Relaxed structures from a DFT study of interstitial H near the interface of amorphous Al2O3 on amorphous SiO2

They can include metastable forms and reference structures, such as a clean host or a free molecule. Learned potentials proposed many of the starting structures, and made any amorphous part.

A periodic cell (Al104HO296Si70, charge +1), relaxed in HSE06:
471
Lattice="11 11 0 -11 11 0 0 0 24.3453" pbc="T T T"
Al 2.359 8.393 0.047
Al -5.637 12.014 0.146
Al 5.352 12.006 0.101
Al 2.488 13.906 0.142
Al 2.381 19.419 0.064
Al 2.507 2.917 0.175
O 2.875 6.335 0.214
O 2.876 17.344 0.225
Si -3.888 7.404 0.257
Si 7.108 7.414 0.281
O 4.155 8.722 0.342
O 1.054 1.962 0.398
Si -2.117 5.139 0.418
O -6.816 8.719 0.378
O 1.031 12.953 0.37
Si -2.118 16.154 0.434
O -6.919 13.169 0.537
O 4.071 13.164 0.495
O -8.631 10.294 0.621
O 2.319 10.281 0.602
Al -5.01 15.814 0.61
Al 5.986 15.816 0.595
Al -10.132 11.222 0.763
Al 0.824 11.221 0.764
Al -0.484 2.796 0.867
Al -0.492 13.811 0.862
O -3.365 4.342 1.154
O -4.944 6.537 1.191
O 6.049 6.538 1.206
Al -1.164 7.746 1.209
O -2.92 8.295 1.248
O -1.543 12.524 1.215
O 9.454 12.513 1.187
O -3.361 15.354 1.171
Al -1.167 18.764 1.245
O 8.074 8.293 1.285
O -1.459 6.022 1.645
Al -7.174 10.026 1.629
Al 3.794 10.039 1.577
O 1.85 7.976 1.702
O 5.119 11.196 1.71
O -1.444 17.036 1.652
O 1.863 19.003 1.715
O 2.642 3.691 1.814
O -5.874 11.215 1.762
O 2.63 14.685 1.772
Al 2.379 6.301 1.948
Al 2.383 17.325 1.952
O -5.567 15.099 2.102
O 5.427 15.101 2.086
Al -6.826 13.934 2.216
Al 4.163 13.936 2.172
O -0.088 3.522 2.431
O -0.083 14.549 2.411
O -10.388 10.871 2.514
O 0.589 10.869 2.515
Al 8.49 12.234 2.549
O -0.502 8.525 2.572
Al -2.498 12.265 2.589
O -0.496 19.539 2.61
Al -3.601 9.096 2.817
Al 1.235 9.197 2.848
O -3.518 10.838 2.792
O 7.469 10.816 2.771
Al -5.57 6.778 2.925
Al 5.428 6.759 2.942
Al 7.396 9.072 2.871
Al 1.248 20.199 2.884
Al -3.887 4.094 2.991
Al -0.684 5.132 2.99
O 1.185 5.513 2.966
O 5.794 8.438 2.994
O -5.205 8.465 2.95
Al -3.876 15.105 3.021
Al -0.68 16.147 3.002
O 1.199 16.532 2.973
O -3.921 13.268 3.118
O 7.079 13.254 3.084
Al 1.515 3.671 3.232
O 3.684 6.406 3.201
O -7.94 9.9 3.204
O 3.049 9.879 3.154
Al 5.911 11.851 3.235
Al 1.518 14.678 3.201
O 3.688 17.434 3.196
Al -5.076 11.864 3.282
O 4.406 12.979 3.621
O -2.266 4.356 3.716
O -6.593 13.001 3.69
O -2.247 15.389 3.699
Al 0.302 0.88 3.93
O 1.656 1.986 3.934
O -4.629 5.614 3.934
Al 0.307 11.881 3.929
O 1.651 12.991 3.897
O 9.566 12.309 3.958
O -1.415 12.356 3.994
O -4.664 16.588 3.967
O -2.629 8.394 4.077
O 8.375 8.376 4.128
O -0.873 6.275 4.3
Al -0.828 8.006 4.308
O -0.842 17.269 4.33
Al -0.814 18.997 4.337
O 2.763 15.056 4.443
O 2.752 4.054 4.509
O 0.934 8.589 4.493
O 0.985 19.534 4.513
Al -7.15 10.316 4.709
Al 3.848 10.283 4.655
O -5.463 10.847 4.707
O 5.531 10.829 4.655
Al 3.052 5.745 4.794
Al 3.02 16.744 4.778
Al -7.861 13.342 5.049
Al 3.153 13.326 4.985
Al -1.91 5.216 5.317
Al -1.872 16.189 5.349
Al -1.654 2.318 5.386
O -0.167 3.225 5.414
O -10.772 10.861 5.445
Al -1.586 13.373 5.432
O -0.116 14.303 5.413
O 0.229 10.911 5.467
O -7.451 8.835 5.642
O 3.542 8.79 5.574
O 2.983 11.519 5.589
O -8.016 11.558 5.667
Al -4.798 5.949 5.756
Al -3.128 8.242 5.783
O 4.399 16.703 5.818
Al -4.797 16.931 5.787
O 4.374 5.743 5.912
Al 7.888 8.191 5.863
Al 1.856 8.338 5.921
O -3.008 6.406 6.041
O 1.916 6.586 6.006
O -3.004 17.365 6.038
Al 1.87 19.312 5.971
O -4.906 7.742 6.129
O 7.936 10.015 6.123
O -3.023 10.062 6.095
O -2.615 14.65 6.074
O 2 17.581 6.137
O -2.547 3.658 6.157
O 6.099 7.722 6.179
O -1.197 8.34 6.176
Al 6.488 11.033 6.19
Al -4.489 11.054 6.239
O -1.142 19.373 6.173
Al 9.667 10.352 6.421
Al -1.311 10.443 6.452
O 6.614 12.684 6.519
Al -9.445 11.1 6.579
Al 1.59 11.14 6.58
O -4.448 12.688 6.63
O -0.715 5.494 6.691
O 9.454 12.165 6.715
O 3.545 13.938 6.687
O -0.677 16.479 6.714
Al 4.714 8.537 6.849
O -1.505 12.247 6.772
Al -6.256 8.547 6.889
O -7.552 13.993 6.883
Al -0.289 3.854 7.015
Al 0.014 14.929 7.012
O -4.924 15.585 7.038
O 6.098 15.585 6.999
O 5.535 10.042 7.226
Al -3.876 14.183 7.175
Al 7.107 14.168 7.162
O 1.654 9.489 7.32
O -5.365 9.998 7.271
Al 4.332 15.543 7.256
Al 4.312 4.595 7.402
O -9.327 9.487 7.368
Al 1.584 5.883 7.622
Al -1.272 6.915 7.572
Al -1.213 17.867 7.64
O 1.119 1.357 7.708
O 1.277 4.17 7.671
O 1.292 12.431 7.714
O 1.584 15.23 7.671
Al 1.847 16.944 7.859
Al 2.179 2.747 8.156
O 9.975 10.402 8.216
O -0.882 10.474 8.193
Al 2.53 13.792 8.248
Al -0.631 1.216 8.324
O 3.208 5.79 8.307
Al -0.472 12.31 8.339
O 3.563 16.886 8.327
O -2.464 19.049 8.325
O -1 3.006 8.43
O 0.368 6.94 8.431
O -0.784 14.116 8.394
O -2.262 8.116 8.539
O 3.945 8.745 8.454
O -6.97 8.761 8.522
O 0.455 17.972 8.487
O -2.315 5.668 8.763
O -2.143 16.724 8.804
O -3.515 14.338 8.941
Al 2.383 9.329 8.983
Al -8.533 9.372 9.011
Al -5.273 9.629 9.016
Al 5.608 9.64 8.964
O 7.313 14.267 8.974
O 4.244 14.621 8.974
Al 8.722 9.591 9.123
Al -2.072 9.718 9.243
O -6.47 15.036 9.219
O -3.674 10.419 9.336
O 7.228 10.425 9.316
Al -2.081 4.025 9.392
Al -3.26 6.99 9.437
Al -1.912 15.07 9.351
Al -3.403 17.845 9.38
O 6.116 8.007 9.567
O -4.766 7.929 9.656
O 4.969 11.123 9.739
O -5.936 11.165 9.692
O 1.913 2.699 9.911
O -8.564 10.849 9.95
O 1.962 13.691 9.948
Al 5.8 14.634 9.851
Al -4.872 14.942 9.927
O 2.361 10.763 10.003
Al 3.4 5.202 10.064
Al 3.735 16.341 10.108
O 1.784 16.438 10.132
O -0.212 0.862 10.178
Al 0.606 6.837 10.197
O 1.926 8.068 10.227
O -0.166 12.039 10.179
O 1.57 5.36 10.287
O -4.516 16.628 10.285
Al 0.75 17.886 10.251
O 1.985 19.193 10.305
O 5.625 16.28 10.389
Al 6.571 11.631 10.542
Al -4.329 11.737 10.475
Al -9.421 12.191 10.793
Al 1.565 12.209 10.82
O -1.234 4.105 10.919
O 9.38 9.693 10.866
O -1.487 9.897 10.853
O 8.252 12.096 10.939
O -2.698 12.273 10.888
O -1.24 15.235 10.941
O 4.085 6.633 11.015
O -2.944 18.461 10.956
Al 3.956 10.723 11.118
Al -6.946 10.867 11.092
O 5.894 13.384 11.123
O -4.973 13.582 11.105
O 4.03 17.844 11.14
O -3.224 6.701 11.163
Al -5.129 6.963 11.236
Al 5.907 7.148 11.164
O -0.699 7.229 11.205
Si 9.61 11.329 11.211
Si -1.362 11.448 11.202
Al 1.543 14.951 11.265
Al 1.39 3.893 11.363
O -0.372 18.504 11.372
Si 2.99 7.783 11.493
Si -7.996 7.995 11.634
O 3.214 4.102 11.708
O 3.822 9.097 11.694
O 3.331 15.15 11.692
Si -1.766 19.15 11.749
O -7.224 9.336 11.828
O -5.195 11.049 11.917
O 5.745 10.886 11.971
O 3.009 11.844 12.103
O -7.946 11.959 12.065
O 0.855 2.267 12.155
O -3.432 3.945 12.233
Si -1.954 7.031 12.176
O 0.946 13.394 12.186
Si -1.85 4.235 12.415
O -3.401 15.111 12.404
Si -1.817 15.42 12.441
O 0.935 16.043 12.537
Si 6.403 13.944 12.622
Si -4.54 14.037 12.648
O 2.053 7.227 12.658
O 10.154 11.481 12.712
O -0.852 11.698 12.713
O 0.841 4.824 12.757
O -4.979 7.777 12.784
O 6.17 7.758 12.776
O 2.12 18.428 12.846
O -1.755 5.696 13.068
O -1.756 16.893 13.1
O -2.413 8.21 13.167
O -2.285 19.568 13.206
Si -0.273 1.9 13.307
Si 3.657 4.001 13.29
Si -0.223 13.069 13.311
O -5.739 14.889 13.319
Si 3.69 15.007 13.289
O -1.343 3.071 13.385
O -1.206 14.312 13.424
O 5.294 14.858 13.355
Si 6.033 11.228 13.53
Si -4.891 11.297 13.486
O -4.139 12.746 13.54
O 6.808 12.666 13.522
Si 1.626 5.935 13.586
Si 1.68 17.018 13.554
H -0.969 17.068 13.628
Si -7.761 12.079 13.7
Si 3.186 12.064 13.726
Si -3.915 8.432 13.79
Si 7.176 8.452 13.818
O -4.079 10.048 14.05
O -7.917 13.656 14.006
O 3.092 13.657 13.971
O 3.049 5.274 14.084
O 3.05 16.275 14.074
O 6.827 10.018 14.18
O -6.337 11.501 14.175
O 4.6 11.475 14.217
O -8.857 11.173 14.449
O 2.082 11.189 14.489
O 0.695 6.521 14.743
O 0.601 17.4 14.699
O 0.122 1.65 14.831
O 0.149 12.78 14.846
O 7.164 7.717 15.25
O -3.997 7.772 15.257
Si -9.917 11.606 15.596
Si 1.012 11.66 15.613
Si -0.004 6.57 16.185
O 0.166 10.43 16.168
Si 0.006 17.523 16.199
O 0.304 21.346 16.175
O -1.172 5.463 16.399
O -0.66 8.026 16.444
O -1.174 16.44 16.44
O -0.624 18.991 16.439
Si 6.908 7.837 16.84
O 1.805 12.335 16.819
O -9.159 12.36 16.772
Si -4.127 7.856 16.855
O 5.427 7.303 17.211
O 1.213 17.269 17.214
O 1.162 6.312 17.255
O -5.584 7.304 17.278
O -3.887 9.425 17.311
Si -0.318 9.363 17.279
O 7.126 9.412 17.285
Si -0.286 20.328 17.279
O -3.187 6.723 17.52
O -2.823 12.179 17.606
O 8.179 12.185 17.571
O -3.186 17.714 17.568
O 1.724 3.776 17.652
Si -2.139 5.521 17.71
O 1.716 14.754 17.694
Si -2.136 16.514 17.756
O -2.78 4.012 17.892
O -7.785 8.314 17.946
O 3.255 8.351 17.921
O -2.774 15.009 17.943
O 9.467 9.981 18.038
Si 1.882 2.25 18.097
O -1.549 9.964 18.113
Si -3.024 10.588 18.095
Si 7.985 10.592 18.052
Si 1.87 13.226 18.139
Si 1.878 5.27 18.233
O 3.437 5.711 18.243
Si -6.763 7.113 18.325
Si 4.252 7.122 18.276
Si 1.894 16.25 18.251
O 3.451 16.686 18.285
O 0.757 9.002 18.409
Si 8.029 13.527 18.545
O 0.725 19.956 18.462
Si -2.97 13.517 18.581
O -7.689 13.018 18.818
O 3.307 13.004 18.846
O -1.24 6.053 18.953
Si -8.781 8.998 19.007
Si 2.238 8.998 18.988
O -1.224 17.069 18.98
O 0.759 1.734 19.166
O -8.373 10.524 19.215
O 0.759 12.716 19.221
O -4.46 13.297 19.212
O 6.542 13.293 19.181
O 2.635 10.513 19.275
O 7.296 10.776 19.516
O -3.72 10.778 19.555
O 1.129 5.266 19.679
O 1.14 16.294 19.689
O -1.935 2.45 19.811
O 4.746 7.24 19.834
O -1.93 13.426 19.842
O -6.277 7.262 19.878
Si -7.669 11.799 19.884
Si 3.343 11.792 19.919
Si -4.668 11.968 20.136
Si 6.35 11.963 20.109
Si -0.321 5.747 20.25
O -6.169 11.419 20.196
O 4.851 11.416 20.197
O 2.368 8.099 20.33
Si -0.309 16.751 20.279
O 2.353 19.145 20.374
Si 0.804 1.408 20.771
Si 0.815 12.39 20.824
O -1.259 4.711 21.05
Si 3.692 7.499 21.047
Si -7.33 7.53 21.088
O -8.614 12.233 21.149
O -1.242 15.694 21.053
O -0.03 0.122 21.248
Si -1.411 3.142 21.192
O 2.405 12.234 21.19
Si -1.407 14.129 21.217
O -0.001 11.098 21.312
O -0.022 6.853 21.353
O -0.014 17.834 21.405
O 0.084 2.62 21.547
O 6.647 12.348 21.619
O -4.388 12.356 21.649
O 0.08 13.598 21.594
O 3.389 6.188 21.93
O 3.369 17.208 21.948
O 4.328 8.608 22.034
O -6.697 8.639 22.073
O -1.099 8.975 22.123
O -1.063 19.99 22.11
O -2.424 2.839 22.408
O -2.44 13.845 22.421
Si -0.904 10.511 22.538
Si 10.122 10.531 22.511
Si -0.01 7.866 22.596
Si 0.005 18.882 22.621
O -2.329 11.244 22.701
O 8.687 11.236 22.708
Si -3.293 12.525 22.803
Si 7.724 12.518 22.788
O 1.497 8.343 22.926
O 1.515 19.349 22.948
O 2.496 4.068 23.278
Si 3.433 5.364 23.316
Si 5.041 9.15 23.342
O 2.476 15.079 23.265
Si 3.418 16.371 23.324
Si -5.95 9.157 23.37
O -5.871 10.726 23.401
O 5.101 10.721 23.353
O -4.544 8.361 23.526
O 6.452 8.375 23.551
O -6.04 15.909 23.624
O 4.946 15.908 23.618
O -3.023 6.21 23.891
O -3.021 17.229 23.91
O -0.139 21.553 23.927
O -0.543 7.335 24.03
O -0.209 10.504 23.977
O 6.881 12.729 24.148
O -0.544 18.392 24.06
O -1.012 4.15 24.243
O -4.114 12.739 24.174
O -1.022 15.165 24.238

A periodic cell (Al104HO296Si70, net moment 1 μB), relaxed in HSE06:
471
Lattice="11 11 0 -11 11 0 0 0 24.3453" pbc="T T T"
Al 2.372 8.417 0.055
Al -5.645 12.005 0.129
Al 5.355 12.005 0.129
Al 2.372 19.417 0.055
Al 2.497 2.908 0.153
O 2.873 6.339 0.215
Al 2.497 13.907 0.153
O 2.873 17.339 0.216
Si -3.884 7.418 0.268
Si 7.116 7.418 0.268
O 1.04 1.954 0.378
Si -2.118 5.152 0.425
O -6.826 8.716 0.362
O 4.174 8.717 0.362
O 1.04 12.954 0.378
Si -2.118 16.152 0.425
O -6.925 13.163 0.514
O 4.075 13.163 0.514
O -8.641 10.295 0.608
O 2.359 10.295 0.608
Al -5.015 15.825 0.6
Al 5.985 15.825 0.6
Al -10.145 11.219 0.769
Al 0.856 11.219 0.769
Al -0.491 2.805 0.86
Al -0.491 13.805 0.86
O -3.367 4.354 1.153
O -4.945 6.547 1.193
O 6.055 6.547 1.193
Al -1.159 7.758 1.239
O -1.546 12.52 1.203
O 9.453 12.52 1.203
O -3.367 15.354 1.153
Al -1.159 18.758 1.239
O -2.916 8.305 1.264
O 8.084 8.305 1.265
O -1.455 6.034 1.649
Al -7.182 10.025 1.611
Al 3.818 10.026 1.611
O -1.455 17.034 1.649
O 1.86 7.998 1.704
O -5.869 11.197 1.738
O 5.131 11.197 1.738
O 1.86 18.998 1.704
O 2.632 3.69 1.778
O 2.632 14.69 1.778
Al 2.382 6.319 1.946
Al 2.382 17.32 1.946
O -5.573 15.107 2.087
O 5.427 15.107 2.087
Al -6.834 13.944 2.188
Al 4.166 13.944 2.188
O -0.086 3.542 2.409
O -0.086 14.542 2.409
O -10.388 10.861 2.518
O 0.612 10.861 2.518
O -0.485 8.524 2.606
Al -2.498 12.263 2.582
Al 8.502 12.263 2.582
O -0.485 19.523 2.606
Al -3.595 9.093 2.845
Al 7.405 9.093 2.845
O -3.515 10.836 2.79
O 7.485 10.836 2.79
Al -5.571 6.774 2.932
Al 5.429 6.774 2.933
Al 1.252 9.189 2.883
Al 1.252 20.189 2.883
Al -3.877 4.109 3.006
Al -0.686 5.142 2.997
O 1.186 5.532 2.952
O -5.197 8.457 2.97
O 5.803 8.457 2.971
Al -3.877 15.109 3.006
Al -0.686 16.142 2.997
O 1.186 16.531 2.952
O -3.921 13.269 3.1
O 7.079 13.269 3.101
Al 1.513 3.685 3.203
O 3.683 6.434 3.194
O -7.937 9.876 3.185
O 3.063 9.876 3.185
Al 1.513 14.685 3.203
O 3.683 17.434 3.194
Al -5.08 11.862 3.263
Al 5.92 11.861 3.263
O -6.592 12.987 3.637
O 4.408 12.987 3.638
O -2.249 4.383 3.692
O -2.249 15.383 3.692
Al 0.314 0.875 3.93
O 1.646 1.999 3.907
O -4.64 5.607 3.934
Al 0.314 11.875 3.93
O 1.646 12.999 3.907
O -4.64 16.607 3.934
O -1.406 12.355 3.98
O 9.594 12.355 3.98
O -2.612 8.391 4.095
O 8.388 8.391 4.096
O -0.839 6.263 4.327
Al -0.808 7.991 4.339
O -0.839 17.263 4.327
Al -0.808 18.991 4.339
O 2.76 4.067 4.44
O 2.76 15.067 4.44
O 0.974 8.547 4.522
O 0.974 19.547 4.522
Al -7.142 10.286 4.691
Al 3.859 10.287 4.691
O -5.458 10.836 4.685
O 5.542 10.836 4.685
Al 3.03 5.751 4.788
Al 3.031 16.751 4.788
Al -7.852 13.337 4.995
Al 3.148 13.337 4.995
Al -1.873 5.187 5.349
Al -1.873 16.187 5.349
Al -1.594 2.378 5.414
O -0.138 3.332 5.407
Al -1.594 13.378 5.414
O -0.138 14.332 5.408
O -10.758 10.893 5.459
O 0.242 10.893 5.459
O -7.441 8.804 5.623
O 3.559 8.804 5.623
O -8.015 11.532 5.604
O 2.985 11.532 5.604
O 4.406 5.707 5.826
Al -4.781 5.938 5.764
Al -3.111 8.213 5.806
Al 7.889 8.213 5.806
O 4.406 16.707 5.826
Al -4.781 16.938 5.764
O -3.003 6.387 6.007
Al 1.873 8.327 5.975
O -3.003 17.387 6.007
Al 1.873 19.327 5.975
O -2.629 3.648 6.064
O 1.997 6.588 6.129
O -3.028 10.039 6.11
O 7.972 10.039 6.11
O -2.629 14.648 6.064
O 1.997 17.588 6.129
O -4.895 7.727 6.166
O 6.105 7.727 6.166
O -1.167 8.341 6.185
Al -4.497 11.03 6.227
Al 6.503 11.03 6.227
O -1.167 19.341 6.186
Al -1.311 10.432 6.44
Al 9.689 10.432 6.44
Al -9.413 11.148 6.59
Al 1.587 11.148 6.591
O -4.436 12.666 6.606
O 6.564 12.666 6.606
O -0.707 5.481 6.729
O -1.503 12.237 6.737
O 9.497 12.237 6.738
O -7.476 13.959 6.689
O 3.524 13.959 6.69
O -0.707 16.482 6.729
Al -6.27 8.523 6.894
Al 4.73 8.523 6.895
Al -0.025 3.929 7.024
Al -0.025 14.929 7.024
O -4.904 15.589 7.017
O 6.096 15.589 7.018
Al -3.892 14.167 7.155
Al 7.108 14.167 7.156
Al 4.337 4.546 7.269
O -5.401 9.995 7.262
O 5.599 9.995 7.262
Al 4.337 15.546 7.27
O -9.312 9.512 7.354
O 1.688 9.512 7.354
Al -1.187 6.911 7.617
Al -1.187 17.911 7.617
O 1.264 1.456 7.7
O 1.544 4.232 7.678
O 1.265 12.456 7.7
O 1.544 15.232 7.678
Al 1.839 5.942 7.85
Al 1.839 16.942 7.849
Al 2.512 2.808 8.245
O -0.888 10.485 8.18
O 10.112 10.485 8.18
Al 2.512 13.808 8.246
Al -0.494 1.315 8.328
O 3.543 5.87 8.332
Al -0.494 12.315 8.328
O 3.543 16.87 8.332
O -0.876 3.11 8.371
O -0.876 14.111 8.371
O 0.461 6.963 8.459
O -2.245 8.121 8.513
O -7.005 8.748 8.523
O 3.995 8.749 8.523
O 0.461 17.962 8.459
O -2.245 19.12 8.513
O -2.288 5.702 8.75
O -2.288 16.702 8.75
Al -8.57 9.383 9.016
Al 2.43 9.384 9.016
Al -5.297 9.605 9.002
Al 5.704 9.605 9.003
O -3.642 14.302 8.954
O 7.358 14.302 8.955
O -6.746 14.618 8.975
O 4.254 14.617 8.975
Al -2.074 9.713 9.22
Al 8.926 9.713 9.22
Al -2.023 4.053 9.336
O -3.687 10.386 9.325
O 7.313 10.386 9.326
Al -2.023 15.053 9.336
Al -3.257 7.002 9.41
Al -3.257 18.002 9.41
O -4.782 7.915 9.62
O 6.218 7.915 9.621
O -5.951 11.111 9.719
O 5.049 11.111 9.719
Al -5.169 14.651 9.834
Al 5.831 14.65 9.835
O 1.931 2.722 9.935
O 1.931 13.722 9.936
O -8.578 10.857 9.967
O 2.422 10.857 9.968
Al 3.719 5.33 10.121
Al 3.719 16.33 10.121
O -0.171 1.033 10.167
O 1.755 5.449 10.158
Al 0.678 6.875 10.237
O -0.171 12.033 10.168
O 1.756 16.449 10.159
Al 0.679 17.874 10.238
O 1.895 8.205 10.301
O 1.895 19.205 10.301
O -5.384 16.29 10.39
O 5.616 16.29 10.391
Al -4.34 11.639 10.516
Al 6.66 11.64 10.517
O -1.48 9.869 10.825
O 9.52 9.869 10.825
Al -9.426 12.236 10.809
Al 1.574 12.236 10.81
O -1.236 4.156 10.884
O -2.714 12.217 10.912
O 8.287 12.218 10.913
O -1.234 15.156 10.884
O -3.221 6.744 11.138
O 4.002 6.862 11.114
Al -6.983 10.825 11.109
Al 4.017 10.824 11.11
O -5.083 13.406 11.103
O 5.917 13.407 11.105
O -3.221 17.744 11.138
O 4.003 17.861 11.114
Al -5.143 6.966 11.217
Al 5.857 6.966 11.217
O -0.682 7.25 11.178
Si -1.353 11.414 11.192
Si 9.647 11.414 11.192
O -0.682 18.25 11.179
Al 1.523 3.954 11.267
Al 1.524 14.954 11.268
Si 2.932 7.974 11.612
Si 2.932 18.974 11.612
O 3.323 4.151 11.676
O 3.324 15.15 11.678
O -7.312 9.314 11.864
O 3.688 9.314 11.865
O -5.201 10.92 11.942
O 5.799 10.92 11.943
Si -1.946 7.071 12.143
O -7.926 11.968 12.069
O 3.074 11.969 12.07
Si -1.946 18.07 12.143
O 0.938 2.364 12.182
O -3.414 3.979 12.242
O 0.938 13.364 12.183
O -3.412 14.978 12.239
Si -1.833 4.287 12.382
Si -1.832 15.286 12.381
O 0.909 4.953 12.59
Si -4.568 13.959 12.598
Si 6.432 13.959 12.601
O 0.909 15.952 12.591
O -0.817 11.62 12.701
O 10.183 11.62 12.701
O 1.999 7.371 12.763
O -4.986 7.762 12.779
O 6.014 7.761 12.779
O 1.999 18.37 12.763
O -1.741 5.747 13.04
O -1.741 16.746 13.04
O -2.421 8.241 13.145
O -2.421 19.241 13.145
Si -0.219 2.005 13.3
Si 3.704 4.025 13.271
Si -0.219 13.004 13.301
O -5.693 14.865 13.324
O 5.307 14.863 13.33
Si 3.704 15.024 13.273
O -1.27 3.194 13.396
O -1.27 14.193 13.395
Si -4.912 11.243 13.5
Si 6.088 11.242 13.501
O -4.15 12.688 13.509
O 6.85 12.687 13.511
Si 1.645 5.98 13.557
Si 1.645 16.979 13.558
Si -7.761 12.102 13.7
Si 3.238 12.102 13.701
Si -3.92 8.408 13.789
Si 7.08 8.407 13.789
O 3.072 5.306 14.034
O -7.886 13.687 13.992
O 3.114 13.687 13.994
O 3.072 16.306 14.036
O -4.108 10.012 14.11
O 6.893 10.011 14.111
O -6.35 11.497 14.187
O 4.65 11.497 14.188
O -8.866 11.211 14.452
O 2.133 11.21 14.45
O 0.152 1.739 14.839
O 0.688 6.407 14.762
O 0.152 12.739 14.839
O 0.688 17.408 14.762
O -3.98 7.722 15.251
O 7.02 7.722 15.251
Si -9.939 11.642 15.585
Si 1.062 11.642 15.585
O 0.251 10.386 16.142
O 0.25 21.386 16.141
Si -0.006 6.53 16.195
Si -0.006 17.53 16.195
O -1.188 5.446 16.437
O -0.639 8.004 16.422
O -1.187 16.446 16.438
O -0.639 19.004 16.422
H -5.776 14.535 16.534
Si -4.137 7.84 16.845
Si 6.863 7.839 16.845
O -9.171 12.336 16.798
O 1.832 12.336 16.796
Si -0.304 9.349 17.246
Si -0.304 20.349 17.246
O 1.149 6.293 17.284
O -5.598 7.286 17.26
O 5.402 7.286 17.261
O -3.907 9.415 17.289
O 7.093 9.415 17.289
O 1.149 17.293 17.284
O -3.198 6.729 17.548
O -3.198 17.727 17.548
O -2.844 12.187 17.583
O 8.155 12.188 17.581
O 1.707 3.757 17.68
Si -2.154 5.523 17.744
O 1.705 14.757 17.68
Si -2.153 16.524 17.745
O -2.8 4.017 17.93
O -7.788 8.322 17.931
O 3.214 8.323 17.931
O -2.796 15.017 17.934
O -1.554 9.98 18.026
O 9.446 9.98 18.026
Si 1.872 2.229 18.116
Si -3.035 10.589 18.052
Si 7.965 10.589 18.052
Si 1.873 13.228 18.115
Si 1.86 5.25 18.263
O 3.418 5.692 18.29
Si -6.78 7.108 18.309
Si 4.22 7.11 18.31
Si 1.86 16.249 18.262
O 3.419 16.69 18.288
O 0.724 9 18.427
O 0.724 20 18.427
Si -2.982 13.522 18.566
Si 8.016 13.523 18.563
O -7.696 13.009 18.837
O 3.304 13.01 18.837
O -1.256 6.063 18.987
Si -8.79 8.998 18.992
Si 2.211 8.998 18.991
O -1.255 17.065 18.988
O 0.756 1.709 19.193
O -8.368 10.512 19.247
O 2.635 10.513 19.243
O 0.757 12.707 19.191
O -4.465 13.291 19.21
O 6.533 13.291 19.207
O -3.715 10.769 19.523
O 7.285 10.77 19.523
O 1.108 5.248 19.706
O 1.108 16.248 19.706
O -1.939 2.434 19.822
O -1.937 13.431 19.823
O -6.286 7.257 19.862
O 4.715 7.258 19.863
Si -7.666 11.79 19.904
Si 3.334 11.79 19.902
Si -4.659 11.953 20.124
Si 6.34 11.954 20.122
O -6.162 11.412 20.201
O 4.838 11.413 20.201
Si -0.337 5.739 20.28
Si -0.336 16.739 20.28
O 2.339 8.124 20.35
O 2.339 19.123 20.351
Si 0.807 1.397 20.798
Si 0.806 12.396 20.796
O -1.281 4.697 21.065
Si -7.34 7.52 21.071
Si 3.66 7.52 21.072
O -1.281 15.697 21.064
Si -1.416 3.126 21.203
O -8.608 12.227 21.172
O 2.391 12.225 21.171
Si -1.415 14.126 21.204
O -0.024 0.116 21.292
O -0.024 11.116 21.292
O -0.024 6.827 21.397
O -0.023 17.827 21.398
O 0.084 2.617 21.558
O -4.362 12.324 21.636
O 6.638 12.328 21.634
O 0.085 13.617 21.556
O 3.363 6.199 21.937
O 3.363 17.199 21.937
O -6.697 8.624 22.058
O 4.302 8.624 22.059
O -1.073 8.977 22.118
O -1.073 19.977 22.118
O -2.425 2.815 22.418
O -2.426 13.816 22.418
Si -0.889 10.513 22.537
Si 10.11 10.513 22.537
Si 0.003 7.869 22.616
Si 0.003 18.869 22.616
O -2.324 11.217 22.727
O 8.675 11.215 22.727
Si -3.284 12.502 22.804
Si 7.716 12.502 22.803
O 1.513 8.346 22.933
O 1.513 19.347 22.933
O 2.489 4.069 23.264
Si 3.422 5.368 23.318
O 2.489 15.069 23.264
Si 3.421 16.368 23.318
Si -5.956 9.153 23.357
Si 5.043 9.153 23.357
O -5.89 10.723 23.375
O 5.111 10.723 23.375
O -4.544 8.373 23.534
O 6.456 8.373 23.534
O -6.048 15.916 23.615
O 4.952 15.916 23.615
O -3.014 6.231 23.898
O -3.014 17.231 23.898
O -0.166 10.518 23.961
O -0.167 21.519 23.961
O -0.531 7.371 24.058
O -0.53 18.371 24.058
O -1.021 4.161 24.236
O -4.12 12.726 24.163
O 6.88 12.726 24.162
O -1.021 15.161 24.236
